Relaxed structures: Cu(111) on TaN(110) (rock salt structure)

The metal film is strained to fit the substrate, and the learned potential PET-MAD placed it. DFT then relaxed the substrate's upper half and the film's two nearest planes, with the rest of the film rigid.

The substrate's slab alone (24 N and 24 Ta atoms), relaxed in r2SCAN+rVV10:
48
Lattice="0 4.387 0 -12.4084 0 0 0 0 27.0919" pbc="T T F"
N -9.306 2.274 5.5
N -6.204 2.274 5.5
N -3.102 2.274 5.5
N 0 2.274 5.5
Ta -9.306 0.008 5.679
Ta -6.204 0.008 5.679
Ta -3.102 0.008 5.679
Ta 0 0.008 5.679
Ta -10.857 2.477 6.866
Ta -7.755 2.477 6.866
Ta -4.653 2.477 6.866
Ta -1.551 2.477 6.866
N -10.857 0.369 7.075
N -7.755 0.369 7.075
N -4.653 0.369 7.075
N -1.551 0.369 7.075
Ta -9.306 0 8.581
Ta -6.204 0 8.581
Ta -3.102 0 8.581
Ta 0 0 8.581
N -9.306 2.193 8.581
N -6.204 2.193 8.581
N -3.102 2.193 8.581
N 0 2.193 8.581
N -10.857 0.275 10.101
N -7.755 0.275 10.101
N -4.653 0.275 10.101
N -1.55 0.275 10.101
Ta -10.858 2.45 10.081
Ta -7.756 2.45 10.081
Ta -4.654 2.45 10.081
Ta -1.552 2.45 10.081
N -9.306 2.097 11.58
N -6.204 2.097 11.58
N -3.102 2.097 11.58
N 0 2.097 11.58
Ta -9.306 4.381 11.807
Ta -6.204 4.381 11.807
Ta -3.102 4.381 11.807
Ta 0 4.381 11.807
Ta -10.857 2.447 12.992
Ta -7.755 2.447 12.992
Ta -4.653 2.447 12.992
Ta -1.551 2.447 12.992
N -10.857 0.193 13.181
N -7.755 0.193 13.181
N -4.653 0.193 13.181
N -1.551 0.193 13.181

The strained film alone (40 Cu atoms), relaxed in r2SCAN+rVV10:
40
Lattice="0 4.387 0 -12.4084 0 0 0 0 27.0919" pbc="T T F"
Cu -11.681 0.873 15.305
Cu -9.2 0.873 15.305
Cu -6.718 0.873 15.305
Cu -4.236 0.873 15.305
Cu -1.755 0.873 15.305
Cu -10.441 3.067 15.305
Cu -7.959 3.067 15.305
Cu -5.477 3.067 15.305
Cu -2.995 3.067 15.305
Cu -0.514 3.067 15.305
Cu -10.441 0.136 17.356
Cu -7.959 0.136 17.356
Cu -5.478 0.136 17.356
Cu -2.996 0.136 17.356
Cu -0.514 0.136 17.356
Cu -11.682 2.329 17.356
Cu -9.2 2.329 17.356
Cu -6.718 2.329 17.356
Cu -4.237 2.329 17.356
Cu -1.755 2.329 17.356
Cu -10.441 1.593 19.413
Cu -7.96 1.593 19.413
Cu -5.478 1.593 19.413
Cu -2.996 1.593 19.413
Cu -0.514 1.593 19.413
Cu -11.682 3.787 19.413
Cu -9.2 3.787 19.413
Cu -6.719 3.787 19.413
Cu -4.237 3.787 19.413
Cu -1.755 3.787 19.413
Cu -11.682 0.862 21.468
Cu -9.2 0.862 21.468
Cu -6.719 0.862 21.468
Cu -4.237 0.862 21.468
Cu -1.755 0.862 21.468
Cu -10.441 3.056 21.468
Cu -7.96 3.056 21.468
Cu -5.478 3.056 21.468
Cu -2.996 3.056 21.468
Cu -0.514 3.056 21.468
